Relaxed surfaces of Nb10CrVAsTe15 (Pm)

Miller indices refer to the conventional cell with roughly a = 10.7 Å, b = 7.4 Å, c = 10.6 Å, beta = 119.9°. A slab's termination, or an adsorbate's site, needn't be the most stable one. Unless it was free, the lattice is the bulk crystal's, which may come from another functional.

A (10-1) slab with N added as an adsorbate (AsCrNNb10Te15V, net moment 3.6 μB), relaxed in RPBE with the first 18 atoms held:
29
Lattice="7.4829 0 0 0 10.7638 0 0 0 22.5121" pbc="T T F"
Te 0 7.643 6.175
Te 3.741 7.59 6.307
Te 1.889 0.087 6.493
Te 5.594 0.087 6.493
Te 1.854 4.207 6.56
Te 5.629 4.207 6.56
Nb 0 2.168 7.219
Nb 3.741 2.195 7.18
Nb 1.743 6.919 8.24
Nb 5.74 6.919 8.24
Nb 0 9.387 8.335
Nb 3.741 9.413 8.38
Nb 1.731 3.394 9.272
Nb 5.752 3.394 9.272
As 0 5.474 9.629
Te 3.741 1.393 9.714
Te 3.741 5.488 9.734
Te 0 1.259 9.767
Te 1.848 8.75 10.354
Te 5.635 8.75 10.353
Nb 1.593 6.089 11.597
Nb 5.891 6.09 11.597
Te 1.844 3.293 12.273
Te 5.642 3.298 12.282
Te 3.743 7.194 13.312
V 3.736 4.58 13.621
Cr 0.008 4.694 13.585
Te 0.001 7.307 13.571
N 3.724 4.199 15.142
